Relaxed structures from a DFT study of Al(CH3CH(CH2)CH3)2Cp adsorbed on Al-terminated Al3Ti(110)

They can include metastable forms and reference structures, such as a clean host or a free molecule. Learned potentials proposed many of the starting structures, and made any amorphous part.

A slab (Al89C13H23Ti24), relaxed in rev-vdW-DF2 with the first 64 atoms held:
149
Lattice="13.8447 0 0 -3.1364 13.4847 0 0 0 30" pbc="T T F"
Al 2.4 0.843 6
Al 9.322 0.843 6
Al 0.277 2.528 6
Al 7.2 2.528 6
Al 5.077 4.214 6
Al 11.999 4.214 6
Al 2.954 5.9 6
Al 9.877 5.9 6
Al 0.832 7.585 6
Al 7.754 7.585 6
Al -1.291 9.271 6
Al 5.631 9.271 6
Al 3.509 10.956 6
Al 10.431 10.956 6
Al 1.386 12.642 6
Al 8.309 12.642 6
Al 0 0 7.355
Ti 6.922 0 7.355
Al 4.8 1.686 7.355
Ti 11.722 1.686 7.355
Ti 2.677 3.371 7.355
Al 9.599 3.371 7.355
Al 0.554 5.057 7.355
Ti 7.477 5.057 7.355
Ti -1.568 6.742 7.355
Al 5.354 6.742 7.355
Ti 3.232 8.428 7.355
Al 10.154 8.428 7.355
Al 1.109 10.114 7.355
Ti 8.031 10.114 7.355
Ti -1.014 11.799 7.355
Al 5.909 11.799 7.355
Al 2.4 0.843 8.71
Al 9.322 0.843 8.71
Al 0.277 2.528 8.71
Al 7.2 2.528 8.71
Al 5.077 4.214 8.71
Al 11.999 4.214 8.71
Al 2.954 5.9 8.71
Al 9.877 5.9 8.71
Al 0.832 7.585 8.71
Al 7.754 7.585 8.71
Al -1.291 9.271 8.71
Al 5.631 9.271 8.71
Al 3.509 10.956 8.71
Al 10.431 10.956 8.71
Al 1.386 12.642 8.71
Al 8.309 12.642 8.71
Ti 0 0 10.066
Al 6.922 0 10.066
Ti 4.8 1.686 10.066
Al 11.722 1.686 10.066
Al 2.677 3.371 10.066
Ti 9.599 3.371 10.066
Ti 0.554 5.057 10.066
Al 7.477 5.057 10.066
Al -1.568 6.742 10.066
Ti 5.354 6.742 10.066
Al 3.232 8.428 10.066
Ti 10.154 8.428 10.066
Ti 1.109 10.114 10.066
Al 8.031 10.114 10.066
Al -1.014 11.799 10.066
Ti 5.909 11.799 10.066
Al 2.402 0.845 11.418
Al 9.324 0.842 11.4
Al 0.277 2.529 11.415
Al 7.199 2.53 11.411
Al 5.076 4.215 11.409
Al 11.998 4.213 11.418
Al 2.953 5.901 11.415
Al 9.875 5.899 11.418
Al 0.83 7.585 11.416
Al 7.754 7.585 11.416
Al -1.291 9.27 11.416
Al 5.632 9.273 11.418
Al 3.508 10.958 11.408
Al 10.432 10.956 11.414
Al 1.387 12.643 11.409
Al 8.31 12.641 11.412
Ti 6.93 0.01 12.775
Ti 11.723 1.683 12.777
Ti 2.677 3.373 12.785
Ti 7.472 5.059 12.777
Ti 12.274 6.74 12.785
Ti 3.229 8.43 12.781
Ti 8.032 10.115 12.786
Ti -1.014 11.798 12.781
Al 0.004 0 12.958
Al 4.806 1.691 12.974
Al 9.591 3.366 12.972
Al 0.553 5.057 12.965
Al 5.353 6.75 12.958
Al 10.153 8.427 12.965
Al 1.105 10.11 12.965
Al 5.91 11.804 12.971
Al 5.077 4.231 14.047
Al 3.506 10.957 14.045
Al 1.379 12.637 14.043
Al 2.4 0.842 14.068
Al 9.33 0.843 14.062
Al 0.274 2.527 14.064
Al 7.197 2.538 14.097
Al 11.997 4.211 14.067
Al 2.951 5.905 14.064
Al 9.872 5.898 14.067
Al 0.829 7.585 14.065
Al 7.751 7.582 14.065
Al -1.291 9.269 14.066
Al 5.628 9.271 14.067
Al 10.435 10.956 14.062
Al 8.32 12.645 14.051
H 3.125 13.431 16.381
H 5.733 12.755 16.603
C 8.456 0.266 16.776
C 7.045 0.606 16.758
C 6.967 2.034 16.816
H 3.605 11.146 16.83
C 9.186 1.476 16.913
H 6.043 2.606 16.88
C 8.271 2.552 16.93
H 10.267 1.555 17.02
H 2.79 8.815 17.047
H 8.529 3.603 17.051
H 1.157 10.767 17.07
H 4.408 8.989 17.762
C 3.214 10.818 17.82
H 1.599 12.313 17.829
C 3.355 9.294 17.863
C 1.738 11.22 17.89
H 2.977 8.9 18.821
H 1.296 10.884 18.843
Al 4.287 13.46 18.753
H 5.056 11.078 18.946
C 4.035 11.51 18.924
H 4.985 1.574 19.36
H 5.74 3.169 19.581
H 8.123 2.209 19.768
H 3.6 11.264 19.911
C 5.349 2.292 20.118
C 7.684 1.293 20.197
H 4.477 2.611 20.708
H 8.448 0.879 20.882
C 6.418 1.651 21.006
H 2.337 13.166 21.031
C 5.846 0.438 21.742
H 6.704 2.399 21.771
H 5.002 0.726 22.387
H 3.471 13.439 22.374

A slab (Al89C13H23Ti24), relaxed in rev-vdW-DF2 with the first 64 atoms held:
149
Lattice="13.8447 0 0 -3.1364 13.4847 0 0 0 30" pbc="T T F"
Al 2.4 0.843 6
Al 9.322 0.843 6
Al 0.277 2.528 6
Al 7.2 2.528 6
Al 5.077 4.214 6
Al 11.999 4.214 6
Al 2.954 5.9 6
Al 9.877 5.9 6
Al 0.832 7.585 6
Al 7.754 7.585 6
Al -1.291 9.271 6
Al 5.631 9.271 6
Al 3.509 10.956 6
Al 10.431 10.956 6
Al 1.386 12.642 6
Al 8.309 12.642 6
Al 0 0 7.355
Ti 6.922 0 7.355
Al 4.8 1.686 7.355
Ti 11.722 1.686 7.355
Ti 2.677 3.371 7.355
Al 9.599 3.371 7.355
Al 0.554 5.057 7.355
Ti 7.477 5.057 7.355
Ti -1.568 6.742 7.355
Al 5.354 6.742 7.355
Ti 3.232 8.428 7.355
Al 10.154 8.428 7.355
Al 1.109 10.114 7.355
Ti 8.031 10.114 7.355
Ti -1.014 11.799 7.355
Al 5.909 11.799 7.355
Al 2.4 0.843 8.71
Al 9.322 0.843 8.71
Al 0.277 2.528 8.71
Al 7.2 2.528 8.71
Al 5.077 4.214 8.71
Al 11.999 4.214 8.71
Al 2.954 5.9 8.71
Al 9.877 5.9 8.71
Al 0.832 7.585 8.71
Al 7.754 7.585 8.71
Al -1.291 9.271 8.71
Al 5.631 9.271 8.71
Al 3.509 10.956 8.71
Al 10.431 10.956 8.71
Al 1.386 12.642 8.71
Al 8.309 12.642 8.71
Ti 0 0 10.066
Al 6.922 0 10.066
Ti 4.8 1.686 10.066
Al 11.722 1.686 10.066
Al 2.677 3.371 10.066
Ti 9.599 3.371 10.066
Ti 0.554 5.057 10.066
Al 7.477 5.057 10.066
Al -1.568 6.742 10.066
Ti 5.354 6.742 10.066
Al 3.232 8.428 10.066
Ti 10.154 8.428 10.066
Ti 1.109 10.114 10.066
Al 8.031 10.114 10.066
Al -1.014 11.799 10.066
Ti 5.909 11.799 10.066
Al 2.4 0.843 11.412
Al 9.322 0.843 11.416
Al 0.278 2.53 11.418
Al 7.2 2.528 11.415
Al 5.079 4.213 11.415
Al 12 4.215 11.418
Al 2.956 5.899 11.411
Al 9.878 5.9 11.418
Al 0.833 7.585 11.413
Al 7.755 7.585 11.417
Al -1.291 9.271 11.388
Al 5.631 9.271 11.416
Al 3.508 10.954 11.419
Al 10.429 10.957 11.412
Al 1.385 12.641 11.417
Al 8.307 12.643 11.415
Ti 11.722 1.687 12.784
Ti 2.679 3.371 12.784
Ti 7.478 5.056 12.783
Ti -1.561 6.753 12.78
Ti 3.232 8.422 12.778
Ti 8.029 10.114 12.785
Ti -1.018 11.798 12.773
Ti 3.784 13.483 12.785
Al 13.842 0.003 12.962
Al 4.8 1.684 12.966
Al 9.601 3.372 12.965
Al 0.558 5.062 12.976
Al 5.359 6.742 12.959
Al 10.147 8.424 12.966
Al 1.103 10.103 12.957
Al 5.907 11.798 12.966
Al -1.304 9.266 14.028
Al 2.397 0.838 14.055
Al 9.322 0.844 14.064
Al 0.276 2.528 14.068
Al 7.201 2.527 14.063
Al 5.081 4.212 14.062
Al 12 4.22 14.065
Al 2.966 5.901 14.051
Al 9.881 5.9 14.065
Al 0.834 7.579 14.103
Al 7.752 7.582 14.068
Al 5.626 9.268 14.065
Al 3.506 10.953 14.068
Al 10.429 10.966 14.051
Al 1.383 12.638 14.064
Al 8.307 12.645 14.065
H -0.195 10.519 16.306
C 0.899 8.607 16.747
H 1.942 8.907 16.661
C -0.214 9.495 16.686
H 11.401 9.009 16.784
H -1.982 11.836 16.789
C -1.411 8.68 16.913
H 0.034 0.545 16.998
C 0.425 7.308 17.024
C -0.978 7.355 17.143
H 2.561 0.392 17.153
H 1.046 6.428 17.188
H 12.212 6.511 17.354
H 9.72 12.738 17.673
C -1.982 12.323 17.787
H 0.214 12.445 17.844
C 10.668 13.282 17.806
C -0.671 13.1 17.928
Al -0.815 9.738 18.742
H 13.753 0.336 18.766
H 10.737 10.788 18.839
H 2.514 0.114 18.911
C -2.095 11.237 18.877
H 2.014 10.674 18.976
H 2.81 9.114 19.286
H 0.599 7.895 19.8
C 2.418 10.02 19.772
H -2.026 11.714 19.873
C 0.199 8.849 20.181
H 3.262 10.554 20.234
H 0.39 11.65 20.727
C 1.34 9.683 20.803
H -0.528 8.581 20.971
C 0.819 10.958 21.471
H 1.817 9.069 21.591
H 1.628 11.495 21.988
H 0.033 10.734 22.209

A slab (Al89C13H23Ti24), relaxed in rev-vdW-DF2 with the first 64 atoms held:
149
Lattice="13.8447 0 0 -3.1364 13.4847 0 0 0 30" pbc="T T F"
Al 2.4 0.843 6
Al 9.322 0.843 6
Al 0.277 2.528 6
Al 7.2 2.528 6
Al 5.077 4.214 6
Al 11.999 4.214 6
Al 2.954 5.9 6
Al 9.877 5.9 6
Al 0.832 7.585 6
Al 7.754 7.585 6
Al -1.291 9.271 6
Al 5.631 9.271 6
Al 3.509 10.956 6
Al 10.431 10.956 6
Al 1.386 12.642 6
Al 8.309 12.642 6
Al 0 0 7.355
Ti 6.922 0 7.355
Al 4.8 1.686 7.355
Ti 11.722 1.686 7.355
Ti 2.677 3.371 7.355
Al 9.599 3.371 7.355
Al 0.554 5.057 7.355
Ti 7.477 5.057 7.355
Ti -1.568 6.742 7.355
Al 5.354 6.742 7.355
Ti 3.232 8.428 7.355
Al 10.154 8.428 7.355
Al 1.109 10.114 7.355
Ti 8.031 10.114 7.355
Ti -1.014 11.799 7.355
Al 5.909 11.799 7.355
Al 2.4 0.843 8.71
Al 9.322 0.843 8.71
Al 0.277 2.528 8.71
Al 7.2 2.528 8.71
Al 5.077 4.214 8.71
Al 11.999 4.214 8.71
Al 2.954 5.9 8.71
Al 9.877 5.9 8.71
Al 0.832 7.585 8.71
Al 7.754 7.585 8.71
Al -1.291 9.271 8.71
Al 5.631 9.271 8.71
Al 3.509 10.956 8.71
Al 10.431 10.956 8.71
Al 1.386 12.642 8.71
Al 8.309 12.642 8.71
Ti 0 0 10.066
Al 6.922 0 10.066
Ti 4.8 1.686 10.066
Al 11.722 1.686 10.066
Al 2.677 3.371 10.066
Ti 9.599 3.371 10.066
Ti 0.554 5.057 10.066
Al 7.477 5.057 10.066
Al -1.568 6.742 10.066
Ti 5.354 6.742 10.066
Al 3.232 8.428 10.066
Ti 10.154 8.428 10.066
Ti 1.109 10.114 10.066
Al 8.031 10.114 10.066
Al -1.014 11.799 10.066
Ti 5.909 11.799 10.066
Al 2.399 0.844 11.414
Al 9.321 0.842 11.418
Al 0.275 2.528 11.416
Al 7.199 2.529 11.415
Al 5.077 4.216 11.418
Al 11.998 4.213 11.415
Al 2.955 5.901 11.413
Al 9.877 5.899 11.416
Al 0.833 7.585 11.406
Al 7.755 7.585 11.413
Al -1.289 9.272 11.417
Al 5.633 9.27 11.406
Al 3.508 10.958 11.407
Al 10.431 10.956 11.416
Al 1.385 12.644 11.408
Al 8.308 12.641 11.418
Ti 6.917 0.001 12.777
Ti 11.719 1.683 12.785
Ti 2.674 3.371 12.782
Ti 7.476 5.057 12.785
Ti -1.567 6.742 12.78
Ti 3.24 8.437 12.775
Ti 8.033 10.111 12.779
Ti -1.013 11.8 12.785
Al 13.843 -0.001 12.964
Al 4.798 1.691 12.958
Al 9.598 3.37 12.966
Al 0.549 5.052 12.964
Al 5.354 6.746 12.97
Al 10.157 8.428 12.961
Al 1.118 10.119 12.974
Al 5.904 11.794 12.969
Al 0.831 7.58 14.041
Al 1.383 12.654 14.043
Al 2.397 0.846 14.062
Al 9.317 0.841 14.067
Al 0.273 2.528 14.065
Al 7.197 2.525 14.063
Al 5.074 4.215 14.068
Al 11.998 4.212 14.063
Al 2.948 5.895 14.05
Al 9.88 5.899 14.065
Al 7.762 7.586 14.054
Al -1.289 9.268 14.064
Al 5.639 9.269 14.072
Al 3.514 10.969 14.086
Al 10.43 10.954 14.065
Al 8.307 12.639 14.068
H 1.969 9.489 16.384
H 3.879 7.583 16.551
C 2.992 9.653 16.729
H 1.049 7.41 16.79
C 4.015 8.633 16.819
C 3.651 10.918 16.841
H 3.153 11.883 16.908
H -0.914 5.915 16.999
C 5.263 9.3 16.99
C 5.031 10.69 17.009
H 6.222 8.81 17.152
H 5.786 11.458 17.165
H -1.187 8.41 17.284
H 0.573 5.098 17.543
C -0.124 5.921 17.768
C 0.605 7.267 17.802
C -0.386 8.409 18.041
H 0.102 9.399 18.008
H -0.593 5.712 18.744
H 2.363 6.378 18.717
Al 2.995 8.814 18.739
C 1.744 7.29 18.84
H -0.859 8.306 19.032
H 1.641 11.449 19.342
H 3.08 12.444 19.662
H 4.646 10.421 19.833
H 1.31 7.211 19.855
C 2.28 11.862 20.144
C 3.803 9.828 20.223
H 1.66 12.555 20.732
H 4.247 9.083 20.91
H 1.042 9.517 20.928
C 2.848 10.744 21.02
C 1.716 9.956 21.683
H 3.434 11.223 21.828
H 2.105 9.133 22.302
H 1.104 10.606 22.328

A slab (Al89C13H23Ti24), relaxed in rev-vdW-DF2 with the first 64 atoms held:
149
Lattice="13.8447 0 0 -3.1364 13.4847 0 0 0 30" pbc="T T F"
Al 2.4 0.843 6
Al 9.322 0.843 6
Al 0.277 2.528 6
Al 7.2 2.528 6
Al 5.077 4.214 6
Al 11.999 4.214 6
Al 2.954 5.9 6
Al 9.877 5.9 6
Al 0.832 7.585 6
Al 7.754 7.585 6
Al -1.291 9.271 6
Al 5.631 9.271 6
Al 3.509 10.956 6
Al 10.431 10.956 6
Al 1.386 12.642 6
Al 8.309 12.642 6
Al 0 0 7.355
Ti 6.922 0 7.355
Al 4.8 1.686 7.355
Ti 11.722 1.686 7.355
Ti 2.677 3.371 7.355
Al 9.599 3.371 7.355
Al 0.554 5.057 7.355
Ti 7.477 5.057 7.355
Ti -1.568 6.742 7.355
Al 5.354 6.742 7.355
Ti 3.232 8.428 7.355
Al 10.154 8.428 7.355
Al 1.109 10.114 7.355
Ti 8.031 10.114 7.355
Ti -1.014 11.799 7.355
Al 5.909 11.799 7.355
Al 2.4 0.843 8.71
Al 9.322 0.843 8.71
Al 0.277 2.528 8.71
Al 7.2 2.528 8.71
Al 5.077 4.214 8.71
Al 11.999 4.214 8.71
Al 2.954 5.9 8.71
Al 9.877 5.9 8.71
Al 0.832 7.585 8.71
Al 7.754 7.585 8.71
Al -1.291 9.271 8.71
Al 5.631 9.271 8.71
Al 3.509 10.956 8.71
Al 10.431 10.956 8.71
Al 1.386 12.642 8.71
Al 8.309 12.642 8.71
Ti 0 0 10.066
Al 6.922 0 10.066
Ti 4.8 1.686 10.066
Al 11.722 1.686 10.066
Al 2.677 3.371 10.066
Ti 9.599 3.371 10.066
Ti 0.554 5.057 10.066
Al 7.477 5.057 10.066
Al -1.568 6.742 10.066
Ti 5.354 6.742 10.066
Al 3.232 8.428 10.066
Ti 10.154 8.428 10.066
Ti 1.109 10.114 10.066
Al 8.031 10.114 10.066
Al -1.014 11.799 10.066
Ti 5.909 11.799 10.066
Al 2.401 0.842 11.415
Al 9.323 0.843 11.417
Al 0.279 2.528 11.411
Al 7.2 2.53 11.418
Al 5.077 4.214 11.416
Al 12 4.213 11.389
Al 2.954 5.899 11.417
Al 9.875 5.9 11.414
Al 0.83 7.585 11.418
Al 7.752 7.585 11.411
Al -1.292 9.269 11.418
Al 5.63 9.271 11.415
Al 3.508 10.957 11.415
Al 10.431 10.954 11.418
Al 1.387 12.642 11.416
Al 8.308 12.642 11.411
Ti 6.924 0.001 12.785
Ti 11.727 1.685 12.772
Ti 2.679 3.37 12.785
Ti 7.476 5.062 12.778
Ti 12.269 6.731 12.781
Ti 3.23 8.429 12.783
Ti 8.03 10.113 12.785
Ti -1.013 11.797 12.784
Al 4.801 1.686 12.965
Al 9.605 3.38 12.956
Al 0.561 5.059 12.967
Al 5.35 6.742 12.959
Al 10.15 8.422 12.977
Al 1.107 10.112 12.965
Al 5.909 11.8 12.966
Al -3.134 13.481 12.962
Al 0.279 2.518 14.05
Al 12.011 4.217 14.031
Al 2.401 0.839 14.065
Al 9.325 0.846 14.064
Al 7.202 2.531 14.067
Al 5.082 4.216 14.065
Al 2.956 5.902 14.068
Al 9.873 5.902 14.103
Al 0.827 7.584 14.066
Al 7.742 7.582 14.052
Al -1.292 9.264 14.066
Al 5.628 9.272 14.062
Al 3.507 10.957 14.063
Al 10.432 10.956 14.067
Al 1.386 12.64 14.064
Al 8.311 12.646 14.055
H 10.956 2.893 16.286
H 8.768 4.431 16.64
C 10.94 3.913 16.679
C 9.8 4.762 16.746
H 12.728 1.573 16.771
H -0.692 4.467 16.804
C 12.109 4.76 16.931
C 10.229 6.072 17.044
H 10.727 12.873 16.985
H 8.2 13.005 17.139
C 11.632 6.068 17.175
H 9.578 6.927 17.218
H -1.587 6.929 17.404
H 1.032 0.689 17.655
C 0.088 0.138 17.791
H 10.536 0.949 17.824
C 12.731 1.088 17.77
C 11.426 0.301 17.912
Al 11.526 3.652 18.735
H -0.005 2.642 18.812
H -2.993 13.087 18.753
C 12.834 2.176 18.858
H 8.689 2.67 18.944
H 8.244 13.289 18.896
H 7.886 4.224 19.265
C 8.28 3.315 19.744
H 10.079 5.455 19.814
H 12.78 1.699 19.854
H 7.435 2.774 20.197
C 10.487 4.499 20.181
H 10.316 1.686 20.682
C 9.351 3.644 20.785
H 11.207 4.76 20.98
C 9.88 2.364 21.435
H 8.865 4.242 21.58
H 9.072 1.813 21.941
H 10.66 2.582 22.18
